Relaxed surfaces of TiAl3 (I4/mmm)

Miller indices refer to the conventional cell with roughly a = 3.9 Å, c = 16.6 Å. A slab's termination, or an adsorbate's site, needn't be the most stable one. Unless it was free, the lattice is the bulk crystal's, which may come from another functional.

A (114) slab with H added as an adsorbate (Al24HTi8), relaxed in r2SCAN with the first 16 atoms held:
33
Lattice="5.482 0 0 2.741 9.9291 0 0 0 21.662" pbc="T T F"
Al 4.109 9.212 5.893
Al 6.855 9.212 5.893
Al 2.741 1.817 6.01
Al 2.741 6.727 5.986
Ti 5.482 1.654 6.217
Al 1.336 4.259 6.216
Al 4.146 4.259 6.216
Ti 5.482 6.787 6.317
Ti 2.741 0.154 8.329
Al 5.482 0.195 8.41
Al 1.375 2.69 8.448
Al 4.107 2.69 8.448
Al 4.093 7.687 8.379
Al 6.871 7.687 8.379
Al 5.482 5.155 8.491
Ti 2.741 5.27 8.564
Ti 2.749 8.538 10.597
Al 1.389 1.18 10.694
Al 4.126 1.184 10.715
Al 5.487 8.645 10.665
Al 2.728 3.673 10.76
Ti 5.46 3.72 10.841
Al 4.092 6.131 10.758
Al 6.868 6.116 10.784
Ti 5.465 7.017 12.839
Al 4.155 9.533 12.948
Al 6.819 9.513 12.944
Ti 2.783 2.244 12.987
Al 5.502 2 13.099
Al 1.34 4.596 13.238
Al 4.084 4.643 13.209
Al 2.724 7.077 13.179
H 4.122 2.946 14.092

A (114) slab with N added as an adsorbate (Al24NTi8), relaxed in r2SCAN with the first 16 atoms held:
33
Lattice="5.482 0 0 2.741 9.9291 0 0 0 21.662" pbc="T T F"
Al 4.109 9.212 5.893
Al 6.855 9.212 5.893
Al 2.741 1.817 6.01
Al 2.741 6.727 5.986
Ti 5.482 1.654 6.217
Al 1.336 4.259 6.216
Al 4.146 4.259 6.216
Ti 5.482 6.787 6.317
Ti 2.741 0.154 8.329
Al 5.482 0.195 8.41
Al 1.375 2.69 8.448
Al 4.107 2.69 8.448
Al 4.093 7.687 8.379
Al 6.871 7.687 8.379
Al 5.482 5.155 8.491
Ti 2.741 5.27 8.564
Ti 2.742 8.536 10.598
Al 1.37 1.143 10.653
Al 4.11 1.143 10.654
Al 2.739 3.638 10.706
Al 5.482 8.622 10.664
Al 4.09 6.106 10.79
Al 6.875 6.106 10.788
Ti 5.48 3.702 10.941
Ti 5.485 7.033 12.852
Al 5.482 1.815 12.951
Ti 2.74 2.292 12.999
Al 4.16 9.482 12.973
Al 6.806 9.48 12.972
Al 2.743 7.138 13.185
Al 1.325 4.72 13.343
Al 4.164 4.721 13.352
N 2.743 3.778 14.083

A (114) slab with N added as an adsorbate (Al24NTi8), relaxed in r2SCAN with the first 16 atoms held:
33
Lattice="5.482 0 0 2.741 9.9291 0 0 0 21.662" pbc="T T F"
Al 4.109 9.212 5.893
Al 6.855 9.212 5.893
Al 2.741 1.817 6.01
Al 2.741 6.727 5.986
Ti 5.482 1.654 6.217
Al 1.336 4.259 6.216
Al 4.146 4.259 6.216
Ti 5.482 6.787 6.317
Ti 2.741 0.154 8.329
Al 5.482 0.195 8.41
Al 1.375 2.69 8.448
Al 4.107 2.69 8.448
Al 4.093 7.687 8.379
Al 6.871 7.687 8.379
Al 5.482 5.155 8.491
Ti 2.741 5.27 8.564
Ti 2.74 8.522 10.594
Al 1.353 1.171 10.698
Al 4.143 1.179 10.749
Al 6.845 6.125 10.746
Al 5.477 8.645 10.673
Al 2.728 3.67 10.769
Ti 5.473 3.719 10.806
Al 4.075 6.106 10.77
Ti 5.451 7.011 12.831
Al 4.104 9.53 12.993
Al 6.8 9.451 12.951
Ti 2.774 2.267 13.053
Al 1.326 4.646 13.089
Al 2.723 7.04 13.187
Al 5.507 2.018 13.333
Al 4.12 4.66 13.379
N 4.082 2.934 14.133
